Relaxed crystal structures

U2CP (R-3m), relaxed in r2SCAN:
{"group": "R-3m", "cell": {"a": 3.716, "c": 19.279}, "sites": [["U", "6c", 0, 0, 0.2394], ["P", "3a", 0, 0, 0], ["C", "3b", 0, 0, 0.5]]}

U2CP (P63/mmc), relaxed in r2SCAN:
{"group": "P6_3/mmc", "cell": {"a": 3.701, "c": 13.147}, "sites": [["U", "4f", "1/3", "2/3", 0.1066], ["P", "2d", "1/3", "2/3", 0.75], ["C", "2a", 0, 0, 0]]}

U4CPS2 (R-3m), relaxed in r2SCAN:
{"group": "R-3m", "cell": {"a": 3.789, "c": 39.716}, "sites": [["U", "6c", 0, 0, 0.1229], ["U", "6c", 0, 0, 0.3667], ["S", "6c", 0, 0, 0.2545], ["C", "3a", 0, 0, 0], ["P", "3b", 0, 0, 0.5]]}

U5C2PS2 (R-3m), relaxed in r2SCAN:
{"group": "R-3m", "cell": {"a": 3.735, "c": 48.485}, "sites": [["U", "3a", 0, 0, 0], ["U", "6c", 0, 0, 0.2028], ["U", "6c", 0, 0, 0.3892], ["S", "6c", 0, 0, 0.0936], ["C", "6c", 0, 0, 0.3047], ["P", "3b", 0, 0, 0.5]]}

U2CS (C2/m), relaxed in r2SCAN:
{"group": "C2/m", "cell": {"a": 6.68, "b": 3.619, "c": 6.488, "beta": 107.38}, "sites": [["U", "4i", 0.2578, 0, 0.7822], ["C", "2a", 0, 0, 0], ["S", "2d", 0, 0.5, 0.5]]}

U5C2PS2 (R3m), relaxed in r2SCAN:
{"group": "R3m", "cell": {"a": 3.73, "c": 48.636}, "sites": [["P", "3a", 0, 0, 0], ["U", "3a", 0, 0, 0.0936], ["C", "3a", 0, 0, 0.1949], ["U", "3a", 0, 0, 0.2976], ["C", "3a", 0, 0, 0.4001], ["U", "3a", 0, 0, 0.5015], ["S", "3a", 0, 0, 0.5945], ["U", "3a", 0, 0, 0.7038], ["S", "3a", 0, 0, 0.7975], ["U", "3a", 0, 0, 0.8903]]}

U4CPO2 (C2/m), relaxed in r2SCAN:
{"group": "C2/m", "cell": {"a": 6.476, "b": 3.535, "c": 11.985, "beta": 103.24}, "sites": [["U", "4i", 0.1104, 0, 0.3503], ["U", "4i", 0.3728, 0, 0.1171], ["C", "2a", 0, 0, 0], ["P", "2d", 0, 0.5, 0.5], ["O", "4i", 0.2518, 0, 0.7633]]}

U9C3P2S4 (P-3m1), relaxed in r2SCAN:
{"group": "P-3m1", "cell": {"a": 3.758, "c": 29.549}, "sites": [["C", "1a", 0, 0, 0], ["U", "2d", "1/3", "2/3", 0.0455], ["S", "2d", "1/3", "2/3", 0.8935], ["U", "2c", 0, 0, 0.1674], ["C", "2d", "1/3", "2/3", 0.2113], ["U", "2d", "1/3", "2/3", 0.7415], ["S", "2c", 0, 0, 0.32], ["U", "2d", "1/3", "2/3", 0.3802], ["P", "2d", "1/3", "2/3", 0.5605], ["U", "1b", 0, 0, 0.5]]}

U4CPS2 (R-3m), relaxed in HSE06:
{"group": "R-3m", "cell": {"a": 3.793, "c": 39.584}, "sites": [["U", "6c", 0, 0, 0.1231], ["U", "6c", 0, 0, 0.3662], ["S", "6c", 0, 0, 0.2543], ["C", "3a", 0, 0, 0], ["P", "3b", 0, 0, 0.5]]}

U9C3P2S4 (P31m), relaxed in r2SCAN:
{"group": "P31m", "cell": {"a": 6.544, "c": 9.754}, "sites": [["S", "1a", 0, 0, 0], ["P", "2b", "1/3", "2/3", -0.0019], ["U", "3c", 0.3362, 0, 0.1831], ["C", "3c", 0.6622, 0, 0.329], ["U", "1a", 0, 0, 0.4622], ["U", "2b", "1/3", "2/3", 0.4578], ["S", "3c", 0.3349, 0, 0.6467], ["U", "3c", 0.6669, 0, 0.8228]]}
